Relaxed surfaces of SnP2N4 (Cmm2)

Miller indices refer to the conventional cell with roughly a = 11.7 Å, b = 11.8 Å, c = 8.2 Å. A slab's termination, or an adsorbate's site, needn't be the most stable one. Unless it was free, the lattice is the bulk crystal's, which may come from another functional.

A (110) slab (48 N, 24 P and 12 Sn atoms), relaxed in r2SCAN+rVV10 with the first 38 atoms held:
84
Lattice="8.2031 0 0 0 8.3058 0 0 0 30.928" pbc="T T F"
N 5.898 1.205 11.796
N 0.033 7.134 11.812
P 0.876 0.04 12.502
P 4.953 0.04 12.502
P 7.015 2.151 12.518
P 7.015 6.236 12.485
N 0.033 1.253 13.192
N 5.898 7.181 13.208
N 4.122 0.713 13.687
N 6.398 3.019 13.688
Sn 1.839 5.447 13.743
N 7.75 5.413 13.709
N 1.727 7.687 13.728
P 7.015 4.197 14.544
P 2.966 0.102 14.56
Sn 8.201 1.278 15.445
N 0.033 3.532 15.449
Sn 5.842 7.151 15.431
N 2.235 1.247 15.477
N 5.898 4.928 15.483
N 3.603 7.18 15.459
N 4.122 3.042 15.993
N 1.727 5.454 15.983
P 2.966 2.175 16.613
P 0.876 4.234 16.654
P 4.953 4.234 16.654
P 2.966 6.293 16.696
N 1.727 3.014 17.326
N 4.122 5.426 17.315
N 3.603 1.288 17.85
N 5.898 3.539 17.826
N 2.235 7.221 17.831
Sn 5.842 1.316 17.878
N 0.033 4.936 17.86
Sn 8.201 7.19 17.863
P 2.966 0.06 18.748
P 7.015 4.271 18.765
Sn 1.839 3.021 19.566
Sn 0.274 1.526 6.37
N 2.088 1.068 7.252
N 8.046 3.341 7.265
N 4.052 2.93 7.717
N 1.708 5.295 7.727
P 2.789 1.979 8.282
P 0.765 4.025 8.295
P 4.72 4.007 8.577
P 2.798 5.961 8.575
N 4.33 5.55 8.663
N 1.824 3.044 9.141
N 3.592 1.178 9.532
Sn 5.812 1.211 9.525
N 8.184 4.841 9.544
Sn 0.001 7.042 9.475
N 5.815 3.509 9.588
N 2.298 7.087 9.553
P 7.024 4.223 10.489
P 2.996 8.298 10.462
N 1.736 0.679 11.27
Sn 1.832 2.938 11.28
N 7.726 2.978 11.287
N 6.36 5.374 11.335
N 4.139 7.649 11.319
N 1.743 0.779 19.581
N 7.766 3.075 19.625
N 6.361 5.443 19.614
N 4.158 7.759 19.584
N 5.899 1.325 20.102
N 8.187 7.219 20.067
P 0.83 0.118 20.771
P 4.986 0.135 20.771
P 6.975 6.352 20.764
P 7.093 2.177 20.85
N 0.061 1.291 21.482
N 5.893 7.296 21.522
N 4.007 0.772 21.92
N 1.704 7.592 21.911
N 7.659 5.419 21.968
N 6.431 2.991 22.057
Sn 1.655 5.461 22.515
P 6.51 4.415 22.641
P 3.111 7.994 22.594
N 5.604 4.956 23.737
N 3.461 6.981 23.697
Sn 5.659 7.059 23.935

A (201) slab (72 N, 36 P and 18 Sn atoms), relaxed in r2SCAN+rVV10 with the first 50 atoms held:
126
Lattice="11.6738 0 0 5.7067 10.1839 0 0 0 27.9894" pbc="T T F"
P 13.929 4.742 11.326
P 10.978 4.764 11.324
P 9.523 7.248 11.324
P 15.281 7.264 11.33
P 10.946 9.833 11.326
P 13.807 9.78 11.33
Sn 8.29 2.812 11.9
Sn 6.506 5.857 11.9
Sn 0.853 0.5 12.217
N 10.759 4.445 12.936
N 9.137 7.213 12.936
N 15.708 7.234 12.923
N 13.99 10.166 12.923
N 14.094 4.454 12.951
N 10.775 10.117 12.951
N 9.962 1.96 13.127
N 6.58 7.732 13.127
N 3.358 1.968 13.185
N 12.484 2.334 13.527
N 8.139 9.75 13.527
N 16.639 9.75 13.479
P 3.763 0.536 13.723
P 2.307 3.021 13.723
P 11.029 3.043 13.721
P 8.046 8.134 13.721
P 9.605 0.478 13.777
P 5.112 8.145 13.777
Sn 10.766 6.308 14.206
Sn 14.154 6.279 14.223
Sn 12.396 9.278 14.223
N 4.112 0.421 15.329
N 9.227 0.465 15.304
N 2.377 3.382 15.329
N 10.901 3.424 15.303
N 4.917 7.822 15.304
N 8.316 7.836 15.303
N 9.216 5.4 15.54
N 6.671 0.873 15.559
N 4.023 5.393 15.559
N 5.03 2.947 15.905
N 8.27 2.947 15.905
N 6.613 5.774 15.905
P 5.214 1.387 16.083
P 8.165 1.364 16.086
P 3.758 3.871 16.083
P 9.517 3.886 16.09
P 8.043 6.403 16.09
P 5.181 6.456 16.086
Sn 12.415 2.48 16.66
Sn 8.232 9.619 16.66
Sn 13.861 5.538 7.373
Sn 11.607 9.385 7.373
Sn 6.737 3.947 7.472
N 9.195 0.529 7.987
N 4.956 7.763 7.987
N 4.298 0.322 8.116
N 10.902 3.474 8.144
N 2.382 3.593 8.116
N 8.36 7.813 8.144
N 6.672 0.921 8.401
N 9.09 5.326 8.384
N 4.065 5.37 8.401
N 5.018 2.94 8.714
N 8.233 2.948 8.781
N 6.597 5.741 8.781
P 8.177 1.331 8.932
P 9.595 3.918 8.944
P 5.158 6.482 8.932
P 8.108 6.455 8.944
Sn 15.851 9.287 8.864
P 5.193 1.357 9.05
Sn 12.47 2.694 9.103
P 3.722 3.867 9.05
Sn 8.446 9.562 9.103
N 8.369 1.019 10.545
N 4.98 6.803 10.545
N 5.023 1.052 10.592
N 9.834 3.85 10.599
N 3.373 3.868 10.592
N 8.166 6.697 10.599
N 12.443 4.21 10.794
N 9.756 8.796 10.794
N 14.998 8.788 10.76
N 14.014 6.338 11.136
N 12.379 9.127 11.136
N 10.826 6.343 11.16
Sn 12.441 7.29 16.981
N 4.987 1.062 17.695
N 8.33 1.076 17.707
N 3.364 3.831 17.695
N 9.937 3.842 17.693
N 5.011 6.741 17.707
N 8.209 6.791 17.693
N 14.931 8.749 17.799
N 12.473 4.356 17.879
N 9.898 8.751 17.879
N 10.85 6.358 18.247
N 14.053 6.36 18.248
N 12.418 9.151 18.248
P 15.347 7.352 18.431
P 13.916 9.794 18.431
P 13.937 4.769 18.483
P 10.973 9.827 18.483
P 11.012 4.757 18.568
P 9.533 7.281 18.568
Sn 4.983 2.92 18.96
Sn 8.417 2.892 19.008
Sn 6.637 5.929 19.008
N 5.028 0.017 20.038
N 2.473 4.378 20.038
N 15.727 7.415 20.011
N 14.157 10.095 20.011
N 10.811 4.425 20.084
N 9.145 7.268 20.084
N 3.377 1.979 20.447
P 3.595 0.382 20.539
P 9.788 0.476 20.548
N 9.962 2.018 20.471
P 2.09 2.949 20.539
N 6.631 7.704 20.471
P 5.2 8.306 20.548
N 12.435 2.432 21.061
N 8.2 9.659 21.061
N 16.653 9.758 21.149
P 10.953 3.28 21.226
P 8.216 7.951 21.226
